Relaxed structures from a DFT study of Rh(CH2CHCH2)3 adsorbed on Si-terminated MnP-type RhSi(011) (axes b < a < c)

They can include metastable forms and reference structures, such as a clean host or a free molecule. Learned potentials proposed many of the starting structures, and made any amorphous part.

A slab (C9H15Rh49Si48), relaxed in rev-vdW-DF2 with the first 48 atoms held:
121
Lattice="13.2151 0 0 -5.5688 11.9845 0 0 0 27.5" pbc="T T F"
Si 12.645 1.027 6
Si 5.431 1.414 6
Si 7.949 4.023 6
Si 0.735 4.41 6
Si 3.253 7.019 6
Si 9.255 7.406 6
Si -1.443 10.016 6
Si 4.559 10.403 6
Rh 10.353 0.718 6.726
Rh 1.421 2.201 6.726
Rh 5.657 3.714 6.726
Rh 9.94 5.197 6.726
Rh 0.961 6.71 6.726
Rh 5.244 8.194 6.726
Rh -3.735 9.707 6.726
Rh 0.548 11.19 6.726
Rh 3.475 0.243 6.992
Rh 7.711 1.756 6.992
Rh -1.221 3.239 6.992
Rh 3.015 4.752 6.992
Rh 7.298 6.235 6.992
Rh -1.681 7.748 6.992
Rh 2.602 9.231 6.992
Rh 6.838 10.744 6.992
Si 3.701 2.543 7.718
Si 9.702 2.93 7.718
Si -0.995 5.539 7.718
Si 5.006 5.926 7.718
Si 7.524 8.535 7.718
Si 0.31 8.922 7.718
Si 2.828 11.531 7.718
Si -4.386 11.918 7.718
Si 0.161 2.173 8.795
Si 6.162 2.559 8.795
Si 8.68 5.169 8.795
Si 1.466 5.556 8.795
Si 3.984 8.165 8.795
Si -3.23 8.552 8.795
Si -0.712 11.161 8.795
Si 5.289 11.548 8.795
Rh 6.848 0.35 9.521
Rh 11.084 1.863 9.521
Rh 2.152 3.346 9.521
Rh 6.388 4.859 9.521
Rh -2.544 6.343 9.521
Rh 1.692 7.856 9.521
Rh 5.975 9.339 9.521
Rh -3.004 10.852 9.521
Rh 4.227 1.395 9.734
Rh 8.446 2.924 9.737
Rh -0.473 4.378 9.716
Rh 3.743 5.925 9.728
Rh 8.053 7.386 9.731
Rh -0.953 8.925 9.693
Rh 3.348 10.381 9.73
Rh 7.567 11.911 9.729
Si -0.266 6.719 10.419
Si 9.125 0.707 10.492
Si 1.933 1.073 10.479
Si 4.43 3.709 10.473
Si 10.45 4.09 10.51
Si 5.753 7.077 10.476
Si 8.249 9.696 10.47
Si 1.058 10.059 10.498
Si 0.909 3.411 11.642
Si -2.376 9.783 11.649
Si 5.625 0.447 11.68
Si 11.696 0.805 11.673
Si 7.031 3.788 11.674
Si 9.487 6.425 11.72
Si 2.248 6.822 11.732
Si 4.719 9.458 11.669
Rh -1.669 7.573 12.128
Rh 3.005 4.574 12.233
Rh 6.836 10.567 12.248
Rh 3.318 0.165 12.262
Rh 7.714 1.573 12.27
Rh -1.4 3.167 12.254
Rh 0.297 5.57 12.334
Rh 7.145 6.164 12.251
Rh 2.429 9.151 12.262
Rh 0.718 1.157 12.504
Rh 5.019 2.641 12.49
Rh 9.248 4.184 12.521
Rh 4.528 7.157 12.49
Rh 8.844 8.625 12.482
Rh -0.169 10.125 12.495
Rh 4.145 11.636 12.512
Si 2.723 2.341 13.029
Si 5.239 4.951 13.015
Si 6.532 8.335 13.021
Si -4.148 10.925 13.036
Si 9.945 1.965 13.083
Si 1.831 11.298 13.072
Si -1.928 5.404 13.287
Si 0.435 7.878 13.298
H 0.502 5.273 14.689
H 0.177 3.08 15.134
C -1.583 5.726 15.171
C 0.449 7.363 15.167
C -0.091 5.958 15.337
H -2.186 6.567 15.549
H 1.509 7.408 15.466
H 2.311 4.297 15.57
H -1.909 4.803 15.695
H -0.105 8.119 15.749
C 0.563 3.146 16.16
C 1.752 3.888 16.418
H 11.975 2.306 17.03
C -0.261 2.742 17.231
Rh 0.045 4.951 17.191
H 2.354 3.673 17.306
H 1.376 7.44 17.694
H -1.119 7.388 17.819
H 0.18 2.492 18.201
C 0.886 6.633 18.238
C -0.532 6.638 18.355
H -2.26 5.431 18.903
C -1.174 5.52 18.938
H 1.494 6.166 19.019
H -0.682 4.973 19.747

A slab (C9H15Rh49Si48), relaxed in rev-vdW-DF2 with the first 48 atoms held:
121
Lattice="13.2151 0 0 -5.5688 11.9845 0 0 0 27.5" pbc="T T F"
Si 12.645 1.027 6
Si 5.431 1.414 6
Si 7.949 4.023 6
Si 0.735 4.41 6
Si 3.253 7.019 6
Si 9.255 7.406 6
Si -1.443 10.016 6
Si 4.559 10.403 6
Rh 10.353 0.718 6.726
Rh 1.421 2.201 6.726
Rh 5.657 3.714 6.726
Rh 9.94 5.197 6.726
Rh 0.961 6.71 6.726
Rh 5.244 8.194 6.726
Rh -3.735 9.707 6.726
Rh 0.548 11.19 6.726
Rh 3.475 0.243 6.992
Rh 7.711 1.756 6.992
Rh -1.221 3.239 6.992
Rh 3.015 4.752 6.992
Rh 7.298 6.235 6.992
Rh -1.681 7.748 6.992
Rh 2.602 9.231 6.992
Rh 6.838 10.744 6.992
Si 3.701 2.543 7.718
Si 9.702 2.93 7.718
Si -0.995 5.539 7.718
Si 5.006 5.926 7.718
Si 7.524 8.535 7.718
Si 0.31 8.922 7.718
Si 2.828 11.531 7.718
Si -4.386 11.918 7.718
Si 0.161 2.173 8.795
Si 6.162 2.559 8.795
Si 8.68 5.169 8.795
Si 1.466 5.556 8.795
Si 3.984 8.165 8.795
Si -3.23 8.552 8.795
Si -0.712 11.161 8.795
Si 5.289 11.548 8.795
Rh 6.848 0.35 9.521
Rh 11.084 1.863 9.521
Rh 2.152 3.346 9.521
Rh 6.388 4.859 9.521
Rh -2.544 6.343 9.521
Rh 1.692 7.856 9.521
Rh 5.975 9.339 9.521
Rh -3.004 10.852 9.521
Rh 4.227 1.395 9.734
Rh 8.445 2.924 9.737
Rh -0.474 4.378 9.716
Rh 3.743 5.925 9.728
Rh 8.053 7.386 9.731
Rh -0.953 8.925 9.693
Rh 3.347 10.381 9.73
Rh 7.567 11.911 9.729
Si -0.266 6.718 10.419
Si 9.125 0.707 10.492
Si 1.933 1.073 10.479
Si 4.43 3.71 10.473
Si 10.45 4.09 10.509
Si 5.753 7.077 10.476
Si 8.249 9.696 10.47
Si 1.058 10.058 10.498
Si 0.909 3.412 11.643
Si -2.377 9.783 11.649
Si 5.624 0.446 11.68
Si 11.696 0.804 11.673
Si 7.029 3.788 11.674
Si 9.486 6.425 11.719
Si 2.247 6.822 11.734
Si 4.718 9.458 11.67
Rh -1.669 7.573 12.127
Rh 3.004 4.574 12.235
Rh 6.836 10.567 12.248
Rh 3.318 0.165 12.263
Rh 7.713 1.573 12.27
Rh -1.401 3.167 12.253
Rh 0.296 5.571 12.335
Rh 7.145 6.163 12.251
Rh 2.428 9.151 12.264
Rh 0.717 1.157 12.504
Rh 5.018 2.641 12.49
Rh 9.246 4.183 12.518
Rh 4.527 7.156 12.49
Rh 8.843 8.625 12.482
Rh -0.169 10.124 12.495
Rh 4.144 11.636 12.512
Si 2.722 2.341 13.03
Si 5.238 4.951 13.015
Si 6.532 8.334 13.021
Si -4.148 10.925 13.036
Si 9.944 1.965 13.083
Si 1.831 11.298 13.072
Si -1.931 5.403 13.283
Si 0.432 7.877 13.302
H 0.49 5.275 14.705
H 0.203 3.089 15.152
C -1.599 5.729 15.167
C 0.432 7.367 15.174
C -0.109 5.962 15.344
H -2.206 6.569 15.539
H 1.489 7.414 15.485
H 2.309 4.337 15.622
H -1.928 4.805 15.689
H -0.129 8.125 15.746
C 0.57 3.161 16.185
C 1.742 3.923 16.462
H 11.98 2.295 17.024
C -0.266 2.745 17.242
Rh 0.004 4.958 17.203
H 2.332 3.719 17.361
H 1.274 7.475 17.727
H -1.221 7.372 17.81
H 0.161 2.503 18.22
C 0.792 6.658 18.263
C -0.627 6.634 18.357
H -2.338 5.391 18.876
C -1.255 5.503 18.928
H 1.396 6.204 19.054
H -0.765 4.966 19.746

A slab (C9H15Rh49Si48), relaxed in rev-vdW-DF2 with the first 48 atoms held:
121
Lattice="13.2151 0 0 -5.5688 11.9845 0 0 0 27.5" pbc="T T F"
Si 12.645 1.027 6
Si 5.431 1.414 6
Si 7.949 4.023 6
Si 0.735 4.41 6
Si 3.253 7.019 6
Si 9.255 7.406 6
Si -1.443 10.016 6
Si 4.559 10.403 6
Rh 10.353 0.718 6.726
Rh 1.421 2.201 6.726
Rh 5.657 3.714 6.726
Rh 9.94 5.197 6.726
Rh 0.961 6.71 6.726
Rh 5.244 8.194 6.726
Rh -3.735 9.707 6.726
Rh 0.548 11.19 6.726
Rh 3.475 0.243 6.992
Rh 7.711 1.756 6.992
Rh -1.221 3.239 6.992
Rh 3.015 4.752 6.992
Rh 7.298 6.235 6.992
Rh -1.681 7.748 6.992
Rh 2.602 9.231 6.992
Rh 6.838 10.744 6.992
Si 3.701 2.543 7.718
Si 9.702 2.93 7.718
Si -0.995 5.539 7.718
Si 5.006 5.926 7.718
Si 7.524 8.535 7.718
Si 0.31 8.922 7.718
Si 2.828 11.531 7.718
Si -4.386 11.918 7.718
Si 0.161 2.173 8.795
Si 6.162 2.559 8.795
Si 8.68 5.169 8.795
Si 1.466 5.556 8.795
Si 3.984 8.165 8.795
Si -3.23 8.552 8.795
Si -0.712 11.161 8.795
Si 5.289 11.548 8.795
Rh 6.848 0.35 9.521
Rh 11.084 1.863 9.521
Rh 2.152 3.346 9.521
Rh 6.388 4.859 9.521
Rh -2.544 6.343 9.521
Rh 1.692 7.856 9.521
Rh 5.975 9.339 9.521
Rh -3.004 10.852 9.521
Rh 4.226 1.401 9.736
Rh 8.437 2.925 9.731
Rh -0.47 4.391 9.729
Rh 3.734 5.91 9.715
Rh 8.06 7.391 9.693
Rh -0.952 8.915 9.734
Rh 3.36 10.386 9.728
Rh 7.567 11.905 9.73
Si 5.769 7.082 10.418
Si 9.125 0.71 10.477
Si 1.929 1.083 10.491
Si 4.442 3.709 10.512
Si 10.449 4.076 10.471
Si -0.277 6.7 10.48
Si 8.24 9.693 10.496
Si 1.06 10.075 10.472
Si 9.438 6.46 11.648
Si 2.274 6.757 11.645
Si 5.605 0.484 11.675
Si 11.721 0.774 11.67
Si 0.934 3.457 11.673
Si 6.958 3.822 11.727
Si 4.802 9.411 11.73
Si -2.399 9.784 11.679
Rh 7.136 6.169 12.124
Rh -1.379 3.161 12.248
Rh 3.028 4.56 12.247
Rh 2.445 9.146 12.231
Rh 3.309 0.169 12.27
Rh 7.712 1.588 12.252
Rh 4.493 7.114 12.334
Rh -1.684 7.574 12.262
Rh 6.84 10.552 12.264
Rh 0.724 1.172 12.511
Rh 5.031 2.661 12.526
Rh 9.228 4.163 12.483
Rh 0.311 5.634 12.506
Rh 8.819 8.608 12.491
Rh -0.154 10.159 12.492
Rh 4.145 11.616 12.493
Si 9.939 1.945 13.023
Si -1.996 5.336 13.034
Si 0.542 7.948 13.036
Si 1.846 11.333 13.015
Si 2.725 2.358 13.081
Si -4.176 10.917 13.072
Si 5.279 5.03 13.307
Si 6.524 8.202 13.281
H 4.138 7.169 14.751
C 5.349 5.443 15.199
C 6.125 7.938 15.167
H 3.164 9.105 15.224
C 5.025 6.917 15.372
H 5.822 8.938 15.535
H 4.56 4.82 15.647
H 6.319 5.152 15.634
H 2.105 6.914 15.715
H 7.063 7.658 15.675
C 2.927 8.85 16.265
C 2.37 7.57 16.551
H 3.984 10.567 17.07
Rh 4.407 7.661 17.252
C 3.425 9.66 17.306
H 1.784 7.412 17.462
H 4.749 4.857 17.79
H 6.778 6.311 17.767
C 4.726 5.812 18.312
C 5.902 6.611 18.349
H 2.962 9.633 18.297
H 6.679 8.59 18.818
C 5.836 7.906 18.913
H 4.004 5.872 19.133
H 5.17 8.094 19.76

A slab (C9H15Rh49Si48), relaxed in rev-vdW-DF2 with the first 48 atoms held:
121
Lattice="13.2151 0 0 -5.5688 11.9845 0 0 0 27.5" pbc="T T F"
Si 12.645 1.027 6
Si 5.431 1.414 6
Si 7.949 4.023 6
Si 0.735 4.41 6
Si 3.253 7.019 6
Si 9.255 7.406 6
Si -1.443 10.016 6
Si 4.559 10.403 6
Rh 10.353 0.718 6.726
Rh 1.421 2.201 6.726
Rh 5.657 3.714 6.726
Rh 9.94 5.197 6.726
Rh 0.961 6.71 6.726
Rh 5.244 8.194 6.726
Rh -3.735 9.707 6.726
Rh 0.548 11.19 6.726
Rh 3.475 0.243 6.992
Rh 7.711 1.756 6.992
Rh -1.221 3.239 6.992
Rh 3.015 4.752 6.992
Rh 7.298 6.235 6.992
Rh -1.681 7.748 6.992
Rh 2.602 9.231 6.992
Rh 6.838 10.744 6.992
Si 3.701 2.543 7.718
Si 9.702 2.93 7.718
Si -0.995 5.539 7.718
Si 5.006 5.926 7.718
Si 7.524 8.535 7.718
Si 0.31 8.922 7.718
Si 2.828 11.531 7.718
Si -4.386 11.918 7.718
Si 0.161 2.173 8.795
Si 6.162 2.559 8.795
Si 8.68 5.169 8.795
Si 1.466 5.556 8.795
Si 3.984 8.165 8.795
Si -3.23 8.552 8.795
Si -0.712 11.161 8.795
Si 5.289 11.548 8.795
Rh 6.848 0.35 9.521
Rh 11.084 1.863 9.521
Rh 2.152 3.346 9.521
Rh 6.388 4.859 9.521
Rh -2.544 6.343 9.521
Rh 1.692 7.856 9.521
Rh 5.975 9.339 9.521
Rh -3.004 10.852 9.521
Rh 4.226 1.401 9.736
Rh 8.437 2.925 9.731
Rh -0.47 4.391 9.729
Rh 3.734 5.91 9.715
Rh 8.059 7.391 9.693
Rh -0.952 8.915 9.734
Rh 3.359 10.386 9.728
Rh 7.567 11.905 9.73
Si 5.769 7.082 10.418
Si 9.125 0.71 10.477
Si 1.929 1.083 10.491
Si 4.442 3.709 10.512
Si 10.449 4.076 10.471
Si -0.277 6.7 10.48
Si 8.24 9.693 10.496
Si 1.06 10.075 10.472
Si 9.437 6.46 11.648
Si 2.275 6.756 11.644
Si 5.605 0.484 11.675
Si 11.721 0.774 11.67
Si 0.934 3.457 11.673
Si 6.958 3.822 11.726
Si 4.802 9.41 11.73
Si -2.4 9.784 11.679
Rh 7.136 6.169 12.125
Rh -1.38 3.161 12.248
Rh 3.028 4.56 12.247
Rh 2.445 9.145 12.23
Rh 3.309 0.168 12.27
Rh 7.712 1.588 12.252
Rh 4.492 7.113 12.334
Rh -1.685 7.573 12.262
Rh 6.839 10.552 12.264
Rh 0.724 1.172 12.511
Rh 5.031 2.66 12.526
Rh 9.228 4.163 12.483
Rh 0.311 5.633 12.505
Rh 8.818 8.608 12.491
Rh -0.155 10.159 12.492
Rh 4.145 11.616 12.492
Si 9.939 1.945 13.022
Si -1.996 5.336 13.034
Si 0.541 7.948 13.035
Si 1.845 11.333 13.015
Si 2.725 2.358 13.081
Si -4.176 10.916 13.072
Si 5.279 5.029 13.307
Si 6.523 8.202 13.282
H 4.137 7.162 14.742
C 5.351 5.442 15.199
C 6.118 7.94 15.167
H 3.121 9.068 15.205
C 5.021 6.915 15.369
H 5.807 8.94 15.532
H 4.566 4.816 15.649
H 6.323 5.156 15.633
H 2.107 6.854 15.691
H 7.054 7.667 15.681
C 2.881 8.809 16.244
C 2.35 7.518 16.528
H 3.895 10.55 17.053
Rh 4.381 7.655 17.243
C 3.354 9.632 17.287
H 1.761 7.348 17.434
H 4.788 4.861 17.795
H 6.78 6.364 17.78
C 4.737 5.819 18.313
H 2.885 9.595 18.275
C 5.893 6.645 18.354
H 6.618 8.646 18.819
C 5.792 7.941 18.911
H 4.007 5.864 19.127
H 5.114 8.117 19.753
